Relaxed point defects in PCu3Se2S2 (Pmn21)

Each is one defect in a periodic cell, named by the atoms that it adds and removes. Nearby atoms may have rearranged, and its site needn't be the most stable one. Unless it was free, the lattice is the bulk crystal's, which may come from another functional.

One interstitial P atom (Cu24P9S16Se16, charge +3), loosely relaxed in r2SCAN:
65
Lattice="7.3701 6.5094 -6.2373 7.3701 -6.5094 -6.2373 -7.3701 6.5094 -6.2373" pbc="T T T"
Se 7.372 5.395 -16.455
Cu 5.513 4.32 -15.417
Cu 9.235 4.318 -15.42
Se 3.673 1.19 -13.312
Se 11.07 1.188 -13.313
S 1.765 4.412 -13.257
Se 3.614 7.648 -13.298
Se 7.37 0.883 -13.22
S 5.643 4.328 -13.165
S 9.098 4.329 -13.166
S 1.734 10.848 -13.141
P 7.37 5.317 -12.479
Cu 3.712 5.419 -12.488
P 0 11.817 -12.466
Cu 1.767 2.293 -12.357
Cu 5.581 2.229 -12.301
Cu 9.163 2.231 -12.306
Cu 1.78 8.752 -12.275
P 0.012 2.947 -10.989
Se 7.369 -1.183 -10.281
Se -0.005 5.529 -10.252
Se 7.37 5.346 -10.242
Se 3.726 -0.946 -10.109
Se 11.018 -0.946 -10.108
Se 3.687 5.575 -10.063
S -2.116 2.083 -10.023
S 2.1 2.077 -10.027
S 5.495 2.182 -10.032
S 9.24 2.183 -10.036
S -1.97 8.719 -10.032
S 1.968 8.717 -10.037
Cu 7.369 1.059 -9.456
Cu -0.012 1.196 -9.395
P 3.9 1.097 -9.279
P 10.842 1.103 -9.285
Cu -1.788 4.237 -9.288
Cu 1.781 4.231 -9.296
P -3.691 7.691 -9.349
P 3.688 7.688 -9.35
Cu -0.001 7.783 -9.345
Cu 5.53 -2.259 -9.244
Cu 9.213 -2.253 -9.245
Cu 5.531 4.281 -9.152
Cu 9.207 4.279 -9.152
Se 3.76 1.139 -7.057
S 5.604 -2.104 -7.018
Se 0 0.923 -6.98
Se 7.37 0.962 -7.046
S -1.733 4.305 -6.995
S 1.73 4.303 -6.999
S 5.636 4.336 -6.903
P 7.367 -1.116 -6.334
P 0 5.274 -6.288
Cu -3.655 5.433 -6.291
Cu 3.652 5.431 -6.29
Cu 3.659 -1.092 -6.248
Cu 5.611 -4.222 -6.112
Cu -1.849 2.207 -6.111
Cu 1.85 2.206 -6.109
Cu 5.596 2.241 -6.032
S -1.974 2.16 -3.851
Se 3.678 -0.93 -3.824
S 1.969 2.164 -3.849
Cu -0.003 1.104 -3.293
Se 0.002 0.88 -0.862

One interstitial P atom (Cu24P9S16Se16, charge +1), loosely relaxed in r2SCAN:
65
Lattice="7.3701 6.5094 -6.2373 7.3701 -6.5094 -6.2373 -7.3701 6.5094 -6.2373" pbc="T T T"
Se 7.331 5.267 -16.496
P 3.722 7.721 -15.586
Cu 5.425 4.311 -15.437
Cu 9.259 4.334 -15.43
Se 3.653 1.152 -13.366
Se 7.437 0.88 -13.274
Se 11.06 1.164 -13.325
Se 3.688 7.67 -13.333
S 9.057 4.33 -13.175
S 5.633 4.351 -13.202
S 1.692 10.822 -13.175
S 1.704 4.324 -13.129
P 7.343 5.348 -12.48
Cu 3.679 5.417 -12.516
Cu 5.608 2.084 -12.374
Cu 1.742 2.218 -12.259
Cu 9.226 2.254 -12.284
Cu 1.829 8.742 -12.287
P 4.376 2.704 -10.491
Se 7.323 -1.279 -10.223
S 6.386 2.341 -10.236
Se -0.028 5.393 -10.219
Se 7.433 5.532 -10.225
Se 11.026 -0.871 -10.135
Se 3.656 -0.835 -10.136
Se 3.659 5.653 -10.079
S -1.972 8.715 -10.073
S 1.521 2.146 -10.007
S -1.964 2.206 -10.044
S 9.403 2.204 -10.035
S 1.944 8.734 -10.044
Cu -0.013 7.654 -9.449
Cu 7.699 0.826 -9.277
Cu -0.245 0.934 -9.342
P 3.291 1.211 -9.347
Cu 5.565 4.337 -9.307
P 3.664 7.765 -9.327
Cu -1.882 4.314 -9.186
Cu 1.793 4.263 -9.174
Cu 9.215 4.307 -9.176
Cu 5.385 -2.167 -9.102
Cu 9.258 -2.155 -9.125
Se 3.653 1.166 -7.135
Se 7.346 -5.61 -7.031
Se -0.03 0.931 -6.966
S 5.623 4.323 -6.997
S 5.606 -2.179 -6.881
Se 7.368 0.905 -6.943
S -1.769 4.33 -6.936
S 1.706 4.316 -6.926
Cu 3.623 -1.072 -6.277
P 7.342 5.322 -6.264
Cu -3.739 5.411 -6.296
Cu 3.682 5.397 -6.32
P 7.345 -1.194 -6.218
P -0.03 5.293 -6.241
Cu 5.564 -4.295 -6.064
Cu 5.537 2.246 -6.098
Cu -1.851 2.25 -6.036
Cu 1.829 2.227 -6.043
Se 3.664 -0.895 -3.872
S -2.006 2.264 -3.792
S 1.98 2.261 -3.799
Cu -0.014 1.25 -3.204
P 3.679 1.205 -3.16

S in place of one Cu atom (Cu23P8S17Se16, charge +1), relaxed in r2SCAN:
64
Lattice="7.3701 6.5094 -6.2373 7.3701 -6.5094 -6.2373 -7.3701 6.5094 -6.2373" pbc="T T T"
Se 7.37 5.486 -16.566
Cu 5.64 4.278 -15.48
Cu 9.099 4.276 -15.481
Se 3.711 1.159 -13.361
Se 11.028 1.158 -13.364
Se 3.697 7.628 -13.402
S 1.71 4.287 -13.189
S 5.647 4.303 -13.215
S 9.09 4.302 -13.214
S 1.74 10.786 -13.21
Cu 3.674 5.381 -12.574
P 7.369 5.175 -12.404
Cu 1.798 2.136 -12.346
Cu 5.617 2.183 -12.338
Cu 9.12 2.181 -12.342
Cu 1.85 8.685 -12.346
Se 7.37 -1.228 -10.261
S -2.204 2.299 -10.171
S 2.2 2.297 -10.17
Se 0.001 5.299 -10.247
Se 7.372 5.322 -10.18
Se 3.713 5.617 -10.164
Se 3.645 -0.908 -10.128
Se 11.094 -0.907 -10.13
S 5.515 2.164 -10.085
S 9.222 2.164 -10.088
S -1.952 8.7 -10.086
S 1.949 8.7 -10.092
Cu -0.001 7.581 -9.515
Cu 7.368 1.008 -9.426
P 3.766 1.207 -9.434
P 10.973 1.208 -9.437
P 3.662 7.698 -9.38
Cu 5.462 -2.179 -9.195
Cu 9.28 -2.178 -9.193
Cu 5.496 4.249 -9.211
Cu 9.247 4.246 -9.21
Cu -1.92 4.322 -9.217
Cu 1.921 4.32 -9.218
S -0.002 1.357 -8.547
Se 3.669 1.117 -7.162
Se -0.003 7.401 -7.096
Se 7.368 -5.639 -7.038
S 5.658 -2.223 -6.953
Se 7.366 0.879 -7.003
S 5.624 4.277 -6.974
S -1.748 4.374 -6.977
S 1.742 4.376 -6.979
Se 0.006 1.021 -6.486
P 7.369 -1.214 -6.255
Cu 3.695 -1.131 -6.337
P 7.368 5.228 -6.271
P -0.003 5.324 -6.262
Cu -3.729 5.423 -6.288
Cu 3.721 5.422 -6.29
Cu 5.569 -4.371 -6.11
Cu 5.51 2.179 -6.102
Cu -2.03 2.372 -6.016
Cu 2.043 2.385 -6.003
Se 3.657 -0.892 -3.926
S -1.982 2.212 -3.781
S 1.98 2.212 -3.775
Cu -0.003 1.109 -3.177
P 3.706 1.186 -3.138

Se in place of one Cu atom (Cu23P8S16Se17, charge +1), loosely relaxed in r2SCAN:
64
Lattice="7.3701 6.5094 -6.2373 7.3701 -6.5094 -6.2373 -7.3701 6.5094 -6.2373" pbc="T T T"
Se 7.367 5.439 -16.572
Cu 5.63 4.256 -15.468
Cu 9.108 4.261 -15.473
Se 3.706 1.163 -13.361
Se 11.029 1.159 -13.367
Se 3.695 7.629 -13.394
Se 7.365 0.896 -13.324
S 1.71 4.286 -13.185
S 5.642 4.303 -13.209
S 9.092 4.294 -13.21
S 1.744 10.78 -13.211
Cu 3.671 5.38 -12.575
P 7.369 5.163 -12.4
Cu 1.8 2.14 -12.339
Cu 5.608 2.185 -12.336
Cu 9.128 2.179 -12.337
Cu 1.839 8.685 -12.341
Se 7.372 -1.227 -10.264
S -2.237 2.32 -10.177
S 2.202 2.292 -10.161
Se -0.001 5.288 -10.248
Se 7.369 5.306 -10.171
Se 3.727 5.625 -10.17
Se 3.645 -0.914 -10.126
Se 11.098 -0.907 -10.127
S 5.51 2.162 -10.088
S 9.215 2.159 -10.087
S -1.948 8.692 -10.086
S 1.947 8.692 -10.091
Cu 0 7.571 -9.51
Cu 7.361 1.007 -9.429
P 3.776 1.19 -9.423
P 10.952 1.193 -9.42
P 3.666 7.701 -9.379
Cu 5.468 -2.181 -9.196
Cu 9.285 -2.174 -9.187
Cu 5.487 4.243 -9.206
Cu 9.249 4.239 -9.206
Cu 1.946 4.337 -9.234
Cu -1.95 4.355 -9.224
Se -0.057 1.461 -8.624
Se 3.678 1.106 -7.16
Se 7.369 -5.646 -7.029
S 5.655 -2.224 -6.953
Se 7.368 0.874 -7.011
S 5.621 4.27 -6.975
S -1.759 4.381 -6.977
S 1.745 4.4 -6.994
Se 0.051 0.999 -6.416
P 7.368 -1.216 -6.255
Cu 3.695 -1.14 -6.337
P 7.369 5.219 -6.279
P -0.01 5.33 -6.268
Cu -3.739 5.427 -6.288
Cu 3.726 5.422 -6.289
Cu 5.565 -4.37 -6.109
Cu 5.519 2.176 -6.101
Cu -1.983 2.352 -6.038
Cu 2.096 2.436 -6.017
Se 3.636 -0.877 -3.932
S -1.982 2.213 -3.786
S 1.986 2.224 -3.785
Cu -0.002 1.103 -3.18
P 3.702 1.195 -3.136

Cu in place of one S atom (Cu25P8S15Se16, charge +1), loosely relaxed in r2SCAN:
64
Lattice="7.3701 6.5094 -6.2373 7.3701 -6.5094 -6.2373 -7.3701 6.5094 -6.2373" pbc="T T T"
Se 7.47 5.318 -16.47
Cu 5.565 4.327 -15.434
Cu 9.366 4.266 -15.427
Se 11.011 1.13 -13.349
Se 3.678 1.154 -13.346
Se 3.674 7.666 -13.345
Se 7.335 0.883 -13.224
S 5.707 4.315 -13.188
S 9.151 4.293 -13.18
S 1.808 4.378 -13.155
S 1.767 10.834 -13.159
Cu 1.616 2.225 -13.067
P 0.035 5.318 -12.485
P 7.443 5.282 -12.496
Cu 3.797 5.424 -12.534
P 0.03 11.802 -12.489
Cu 5.521 2.237 -12.276
Cu 9.146 2.184 -12.307
Cu 1.816 8.726 -12.297
Se 7.41 5.377 -10.256
Se 7.405 -1.17 -10.227
Se -0.019 5.257 -10.234
Se 11.084 -0.906 -10.111
Se 3.707 -0.849 -10.105
Se 3.782 5.596 -10.129
S -2.037 2.215 -10.046
S 5.407 2.206 -10.036
S 9.267 2.179 -10.05
S -1.897 8.692 -10.009
S 1.964 8.667 -10.049
Cu 7.316 1.096 -9.409
P 10.986 1.188 -9.356
P 3.601 1.286 -9.352
Cu 0.037 7.515 -9.41
P -3.637 7.691 -9.362
P 3.695 7.704 -9.361
Cu -0.454 0.854 -9.291
Cu 5.489 -2.164 -9.19
Cu 9.271 -2.232 -9.174
Cu -1.937 4.297 -9.155
Cu 5.58 4.279 -9.174
Cu 9.222 4.273 -9.166
Cu 1.907 4.646 -9.094
Cu 1.709 2.129 -8.539
Se 3.804 1.072 -7.066
Se 7.178 -5.647 -7.02
S 5.705 -2.214 -6.957
Se 7.38 0.898 -6.982
Se -0.005 0.951 -6.989
S -1.718 4.323 -6.93
S 1.77 4.298 -6.934
S 5.686 4.284 -6.924
Cu 3.736 -1.18 -6.275
Cu -3.659 5.425 -6.254
Cu 3.748 5.389 -6.288
P -0.008 5.312 -6.224
Cu 5.424 -4.239 -6.03
Cu 1.968 2.192 -6.043
Cu 5.598 2.225 -6.003
Cu -1.882 2.27 -6.042
Se 3.681 -0.91 -3.87
S -1.969 2.224 -3.804
S 2.001 2.187 -3.812
Cu 0 1.129 -3.201

Cu in place of one S atom (Cu25P8S15Se16, charge -1), loosely relaxed in r2SCAN:
64
Lattice="7.3701 6.5094 -6.2373 7.3701 -6.5094 -6.2373 -7.3701 6.5094 -6.2373" pbc="T T T"
Se 7.447 5.382 -16.464
Cu 5.581 4.324 -15.44
Cu 9.314 4.292 -15.399
Se 11.026 1.147 -13.368
Se 3.717 7.651 -13.364
Se 7.268 0.901 -13.243
Se 3.507 1.276 -13.167
S 1.693 4.329 -13.201
S 5.67 4.315 -13.186
S 9.103 4.295 -13.157
S 1.744 10.861 -13.161
Cu 3.675 5.381 -12.567
P 7.388 5.337 -12.511
Cu 9.116 2.165 -12.346
Cu 1.459 2.263 -12.324
Cu 1.899 8.769 -12.312
Cu 5.431 2.266 -12.223
Se 7.413 -1.184 -10.256
Se 7.352 5.346 -10.269
Se -0.115 5.412 -10.255
Se 11.1 -0.898 -10.153
Cu 1.994 2.108 -10.081
S -2.025 2.242 -10.055
S 9.317 2.192 -10.081
Se 3.642 5.513 -10.141
S 1.974 8.695 -10.063
Se 3.784 -0.933 -10.031
S 5.579 2.152 -9.982
S -1.96 8.726 -10.007
Cu -0.129 1.149 -9.583
Cu 7.468 1.055 -9.398
P 11.031 1.195 -9.381
Cu 0.017 7.639 -9.424
P 3.674 7.651 -9.385
Cu 1.712 4.374 -9.252
P -3.704 7.725 -9.28
Cu 5.581 -2.29 -9.198
Cu 9.29 -2.218 -9.216
P 3.797 1.216 -9.248
Cu 5.482 4.271 -9.189
Cu 9.207 4.283 -9.168
Cu -1.95 4.326 -9.137
Se 0.095 0.915 -7.118
S 5.673 -2.208 -6.952
Se 7.43 0.924 -6.999
Se 3.829 1.069 -6.983
S 1.721 4.3 -7.015
S -1.747 4.334 -6.903
S 5.665 4.285 -6.928
Cu 3.71 -1.189 -6.259
P 7.377 -1.163 -6.26
P -0.003 5.315 -6.26
P 7.366 5.323 -6.256
Cu 3.677 5.382 -6.338
Cu -3.693 5.515 -6.201
Cu -1.731 2.182 -6.138
Cu 1.947 2.228 -6.127
Cu 5.525 -4.282 -6.046
Cu 5.635 2.222 -6.019
S -1.985 2.142 -3.879
S 1.974 2.202 -3.85
Se 3.64 -0.883 -3.835
Cu 0.006 1.115 -3.305
Se -0.136 0.849 -0.89

Cu in place of one S atom (Cu25P8S15Se16, charge -3), loosely relaxed in r2SCAN:
64
Lattice="7.3701 6.5094 -6.2373 7.3701 -6.5094 -6.2373 -7.3701 6.5094 -6.2373" pbc="T T T"
Se 7.443 5.475 -16.492
Cu 5.594 4.313 -15.443
Cu 9.264 4.314 -15.436
Se 11.039 1.193 -13.388
Se 3.738 7.626 -13.384
Se 7.186 0.947 -13.208
S 1.645 4.319 -13.152
S 5.623 4.27 -13.178
S 9.057 4.305 -13.187
S 1.752 10.886 -13.164
Se 3.207 1.442 -12.531
P 7.34 5.347 -12.533
P -0.007 5.384 -12.467
Cu 3.648 5.365 -12.496
Cu 9.094 2.172 -12.37
Cu 1.933 8.785 -12.329
Cu 5.32 2.327 -12.077
Cu 0.835 2.471 -12.004
Cu 2.266 1.875 -10.356
Se 7.491 -1.217 -10.265
Se 7.39 5.303 -10.287
Se 11.096 -0.914 -10.167
Se 0.047 5.506 -10.221
S -2.058 2.229 -10.089
S 9.314 2.196 -10.095
Se 3.577 5.554 -10.083
S -1.875 8.747 -10.114
S 2.036 8.717 -10.078
Se 3.871 -1.044 -9.916
S 5.692 2.161 -9.85
Cu 0.009 1.368 -9.77
Cu 7.545 0.988 -9.387
P 11.018 1.192 -9.414
Cu 0.033 7.744 -9.381
P 3.745 7.654 -9.426
Cu 5.706 -2.353 -9.176
Cu 9.343 -2.301 -9.154
P 3.91 1.154 -9.244
Cu 0.943 3.515 -9.231
Cu 5.467 4.342 -9.211
Cu 9.298 4.317 -9.176
Cu -1.796 4.359 -9.194
P -3.569 7.686 -9.183
Se 0.131 0.915 -7.22
S 1.634 4.31 -7.111
Se 7.456 0.944 -7.005
Se 3.82 1.095 -6.982
S 5.666 -2.177 -6.933
S 5.644 4.326 -6.939
S -1.806 4.395 -6.921
Cu 3.621 5.42 -6.384
Cu 3.665 -1.177 -6.286
P -0.023 5.333 -6.282
P 7.362 5.341 -6.278
Cu -1.663 2.204 -6.223
Cu 5.629 -4.313 -6.1
Cu 1.92 2.259 -6.126
Cu 5.662 2.256 -6.093
Cu -3.677 5.622 -6.119
Se 3.719 -0.916 -3.907
S -1.897 2.132 -3.928
S 2.083 2.166 -3.874
Cu 0.11 1.107 -3.443
Se -0.094 0.824 -1.007

Cu in place of one S atom (Cu25P8S15Se16, charge -2, atomic moments summing to 0.8 μB), loosely relaxed in r2SCAN:
64
Lattice="7.3701 6.5094 -6.2373 7.3701 -6.5094 -6.2373 -7.3701 6.5094 -6.2373" pbc="T T T"
Se 7.441 5.476 -16.494
Cu 5.588 4.327 -15.447
Cu 9.248 4.297 -15.431
Se 11.048 1.19 -13.384
Se 3.724 7.63 -13.384
Se 7.206 0.937 -13.216
S 1.667 4.336 -13.159
S 5.647 4.303 -13.187
S 9.084 4.312 -13.178
S 1.748 10.875 -13.179
Se 3.305 1.372 -12.468
P 7.365 5.345 -12.529
P -0.001 5.382 -12.464
Cu 3.673 5.382 -12.48
Cu 9.102 2.173 -12.368
Cu 1.918 8.783 -12.33
Cu 5.386 2.343 -12.113
Cu 0.875 2.489 -12.012
Cu 2.269 1.844 -10.35
Se 7.475 -1.197 -10.262
Se 7.377 5.32 -10.287
Se 11.091 -0.909 -10.174
Se 0.034 5.518 -10.23
S -2.061 2.238 -10.101
S 9.315 2.191 -10.092
Se 3.575 5.551 -10.077
S -1.921 8.741 -10.062
S 2.026 8.711 -10.08
Se 3.871 -1.076 -9.923
S 5.689 2.172 -9.874
Cu 0.01 1.375 -9.774
Cu 7.53 1.011 -9.358
P 11.021 1.191 -9.412
Cu 0.025 7.749 -9.378
P 3.735 7.65 -9.417
P 3.95 1.108 -9.285
Cu 0.968 3.532 -9.289
Cu 5.709 -2.357 -9.165
Cu 9.328 -2.283 -9.165
Cu 5.465 4.344 -9.203
Cu 9.275 4.316 -9.197
Cu -1.789 4.353 -9.197
P -3.655 7.726 -9.19
Se 0.109 0.897 -7.209
S 1.622 4.322 -7.137
Se 7.434 0.948 -6.982
Se 3.808 1.105 -7.036
S 5.669 -2.171 -6.922
S 5.65 4.313 -6.928
S -1.793 4.364 -6.925
Cu 3.621 5.419 -6.389
P -0.03 5.327 -6.279
P 7.369 5.332 -6.279
Cu 3.686 -1.14 -6.233
Cu -1.685 2.179 -6.201
Cu 1.889 2.262 -6.187
Cu 5.645 -4.316 -6.115
Cu -3.679 5.558 -6.113
Cu 5.623 2.234 -6.038
Se 3.713 -0.887 -3.859
S -1.913 2.127 -3.915
S 2.051 2.194 -3.927
Cu 0.101 1.119 -3.433
Se -0.055 0.827 -1

Cu in place of one Se atom (Cu25P8S16Se15, charge +1), loosely relaxed in r2SCAN:
64
Lattice="7.3701 6.5094 -6.2373 7.3701 -6.5094 -6.2373 -7.3701 6.5094 -6.2373" pbc="T T T"
Se 7.368 5.285 -16.468
Cu 5.474 4.276 -15.381
Cu 9.266 4.281 -15.428
Cu 6.26 7.098 -13.652
Se 3.836 7.524 -13.357
Se 3.646 1.136 -13.338
Se 11.088 1.184 -13.323
Se 7.378 0.941 -13.212
S 5.619 4.178 -13.151
S 1.691 4.28 -13.153
S 9.019 4.338 -13.207
S 1.732 10.77 -13.198
P 7.277 5.418 -12.621
Cu 3.674 5.249 -12.488
Cu 5.525 2.118 -12.267
Cu 1.724 2.156 -12.266
Cu 9.2 2.268 -12.33
Cu 1.95 8.688 -12.289
Se 7.358 5.381 -10.349
Se 7.37 -1.16 -10.218
Se 11.055 -0.923 -10.151
Se 0.007 5.369 -10.236
Se 3.684 -0.913 -10.142
S 9.328 2.183 -10.069
Se 3.725 5.601 -10.093
S -1.969 8.672 -10.056
S -1.96 2.229 -9.994
S 1.947 2.207 -10.021
S 5.39 2.161 -10.029
S 1.979 8.683 -10.037
Cu -0.039 1.112 -9.852
Cu 7.365 1.083 -9.364
P 3.666 1.165 -9.36
P 11.032 1.165 -9.424
Cu -0.007 7.611 -9.383
P -3.679 7.675 -9.343
P 3.687 7.687 -9.332
Cu 9.224 -2.22 -9.16
Cu 1.885 4.329 -9.222
Cu 5.581 4.266 -9.214
Cu 9.148 4.276 -9.214
Cu -1.893 4.369 -9.236
Cu 5.501 -2.202 -9.144
Se 3.589 1.063 -7.097
Se 7.415 0.93 -6.967
S 5.629 4.269 -6.958
S -1.693 4.385 -6.999
S 1.703 4.377 -6.992
S 5.639 -2.2 -6.902
Cu 3.627 -1.19 -6.283
P 7.361 5.247 -6.266
Cu -3.685 5.376 -6.34
Cu 3.679 5.4 -6.337
P 7.362 -1.183 -6.238
P 0.013 5.366 -6.221
Cu 5.46 2.167 -6.091
Cu 5.681 -4.333 -5.993
Cu -2.153 2.517 -5.971
Cu 2.232 2.546 -5.945
Se 3.627 -0.917 -3.882
S -1.962 2.21 -3.79
S 1.97 2.196 -3.793
Cu -0.006 1.098 -3.287
Se 0 0.831 -0.825

Cu in place of one Se atom (Cu25P8S16Se15, charge -1), relaxed in r2SCAN:
64
Lattice="7.3701 6.5094 -6.2373 7.3701 -6.5094 -6.2373 -7.3701 6.5094 -6.2373" pbc="T T T"
Se 7.373 5.348 -16.393
P 3.732 7.687 -15.543
Cu 5.502 4.236 -15.391
Cu 9.245 4.234 -15.388
Se 3.601 1.173 -13.325
Se 11.139 1.17 -13.327
Se 3.94 7.707 -13.292
Se 7.369 0.989 -13.16
S 5.59 4.145 -13.15
S 9.148 4.142 -13.148
S 1.723 4.337 -13.142
S 1.733 10.764 -13.129
P 7.37 5.189 -12.651
P -0.001 5.337 -12.462
Cu 3.707 5.428 -12.526
P -0.002 11.784 -12.441
Cu 1.634 2.181 -12.286
Cu 1.94 8.635 -12.301
Cu 5.466 2.106 -12.211
Cu 9.274 2.101 -12.212
Se 7.37 5.311 -10.354
Se 7.369 -1.115 -10.218
Se -0.001 5.36 -10.214
Se 3.667 -0.907 -10.083
Se 11.075 -0.906 -10.081
Se 3.732 5.626 -10.097
S -1.963 2.247 -10.036
S 1.961 2.246 -10.037
S 5.376 2.173 -9.971
S 9.363 2.174 -9.973
S -1.93 8.655 -10.031
S 1.927 8.656 -10.035
Cu -0.002 1.187 -9.732
Cu 7.37 1.112 -9.343
P 3.636 1.176 -9.306
Cu -0.001 7.604 -9.341
P -3.695 7.731 -9.344
P 3.694 7.732 -9.345
Cu 5.532 -2.215 -9.156
Cu 9.209 -2.213 -9.156
Cu 5.546 4.287 -9.153
Cu 9.193 4.287 -9.152
Cu -1.898 4.369 -9.189
Cu 1.898 4.366 -9.187
Se 3.43 1.194 -7.055
Cu 0.003 0.739 -7.029
S 5.645 -2.173 -6.905
Se 7.367 0.94 -6.937
S 5.633 4.252 -6.893
S -1.749 4.46 -6.948
S 1.747 4.459 -6.946
Cu 3.659 -1.085 -6.289
Cu -3.742 5.443 -6.271
Cu 3.738 5.441 -6.269
P -0.001 5.398 -6.247
Cu 5.425 2.126 -6.06
Cu -1.371 2.405 -6.116
Cu 1.38 2.401 -6.111
Cu 5.733 -4.326 -6.048
Cu -0.001 1.162 -4.509
Se 3.637 -0.884 -3.86
S -2.02 2.236 -3.849
S 2.019 2.237 -3.845
Se -0.002 0.771 -0.877

Cu in place of one Se atom (Cu25P8S16Se15, charge -3), loosely relaxed in r2SCAN:
64
Lattice="7.3701 6.5094 -6.2373 7.3701 -6.5094 -6.2373 -7.3701 6.5094 -6.2373" pbc="T T T"
Se 7.37 5.317 -16.495
Cu 5.525 4.279 -15.393
Cu 9.217 4.279 -15.394
Se 3.604 7.542 -13.358
Se 3.631 1.313 -13.286
Se 11.101 1.317 -13.287
S 1.689 4.368 -13.323
S 1.796 10.859 -13.187
S 5.688 4.267 -13.141
S 9.051 4.266 -13.142
Cu 3.679 5.273 -12.647
P 7.372 5.341 -12.456
P -0.002 5.3 -12.394
Cu 1.839 8.756 -12.358
Cu 5.641 2.099 -12.266
Cu 9.084 2.098 -12.271
Cu 1.667 2.345 -12.326
Cu -0.012 4.002 -10.57
Se 7.374 -1.193 -10.385
Se 7.379 5.278 -10.201
Se 3.576 5.606 -10.198
Se 11.044 -0.923 -10.051
S -1.609 2.412 -10.11
S 1.563 2.432 -10.115
S -1.978 8.704 -10.077
S 1.981 8.702 -10.078
Se 3.702 -0.928 -10.049
S 5.532 2.126 -10.006
S 9.223 2.132 -10.009
Cu 7.375 1.011 -9.374
P 3.729 1.205 -9.373
P 11.015 1.202 -9.368
Cu 5.603 -2.279 -9.311
Cu 9.139 -2.281 -9.31
Cu -0.006 0.969 -9.32
P -3.695 7.697 -9.325
P 3.697 7.694 -9.324
Cu 5.386 4.281 -9.238
Cu 9.374 4.285 -9.227
Cu 0.001 7.992 -9.24
Cu -2.116 4.233 -9
Cu 2.105 4.242 -9.007
S 5.682 -2.15 -7.087
Se 3.775 1.026 -7.124
Se 7.371 0.928 -6.952
S 5.572 4.349 -6.954
Se -0.007 7.253 -7.02
Se 0.005 0.972 -6.949
S -2.237 4.34 -6.816
S 2.237 4.346 -6.82
P 0.007 4.957 -6.481
Cu 3.691 -1.243 -6.417
P 7.369 5.264 -6.322
Cu -3.912 5.638 -6.164
Cu 3.912 5.642 -6.166
Cu 5.696 -4.168 -6.081
Cu -1.946 2.22 -6.132
Cu 1.965 2.223 -6.142
Cu 5.53 2.249 -6.121
Se 3.802 -0.898 -3.964
S -1.965 2.121 -3.864
S 1.966 2.122 -3.871
Cu 0 1.029 -3.218
Se -0.002 0.861 -0.829

Cu in place of one Se atom (Cu25P8S16Se15, charge -2, atomic moments summing to 0.8 μB), loosely relaxed in r2SCAN:
64
Lattice="7.3701 6.5094 -6.2373 7.3701 -6.5094 -6.2373 -7.3701 6.5094 -6.2373" pbc="T T T"
P 3.737 7.687 -15.57
Se 7.371 5.719 -15.518
Cu 5.492 4.284 -15.224
Cu 9.251 4.285 -15.224
Se 3.603 1.163 -13.345
Se 11.138 1.161 -13.346
Se 3.947 7.694 -13.311
Se 7.37 0.957 -13.198
S 1.712 4.332 -13.186
S 1.735 10.786 -13.178
S 5.563 4.119 -12.965
S 9.178 4.121 -12.965
Cu 3.667 5.424 -12.545
Cu 1.597 2.165 -12.383
P 7.371 5.133 -12.433
Cu 1.961 8.7 -12.317
P -0.001 11.784 -12.288
Cu 5.475 2.029 -12.192
Cu 9.267 2.03 -12.196
Se 7.372 -1.169 -10.235
Se 7.369 5.209 -10.175
Se 0 5.402 -10.238
Se 3.623 -0.91 -10.11
Se 11.12 -0.908 -10.11
S -2.038 2.316 -10.143
S 2.036 2.315 -10.145
Se 3.688 5.672 -10.135
S 5.384 2.137 -9.957
S 9.354 2.137 -9.96
S -1.928 8.767 -10.036
S 1.924 8.768 -10.037
Cu -0.001 1.522 -9.573
Cu -0.001 7.677 -9.393
P 3.675 7.768 -9.364
Cu 7.369 1.049 -9.344
P 3.631 1.176 -9.332
Cu 5.488 -2.242 -9.217
Cu 9.259 -2.238 -9.212
Cu 5.43 4.273 -9.165
Cu 9.306 4.272 -9.166
Cu -1.888 4.378 -9.19
Cu 1.888 4.375 -9.19
Cu 0 0.506 -7.271
Se 3.42 1.183 -7.074
S 5.657 -2.179 -6.952
Se 7.368 0.968 -6.935
S 5.633 4.275 -6.941
S -1.741 4.418 -6.949
S 1.738 4.417 -6.948
P 7.37 -1.158 -6.26
Cu 3.705 -1.087 -6.306
Cu -1.29 2.291 -6.3
Cu 1.29 2.289 -6.298
Cu -3.751 5.418 -6.295
P 0 5.368 -6.259
Cu 3.75 5.416 -6.295
Cu 5.773 -4.343 -6.143
Cu 5.404 2.191 -6.078
Cu -0.005 0.975 -4.712
Se 3.679 -0.837 -3.897
S -2.028 2.198 -3.903
S 2.025 2.202 -3.902
P 3.692 1.26 -3.126
Se -0.002 0.722 -0.946
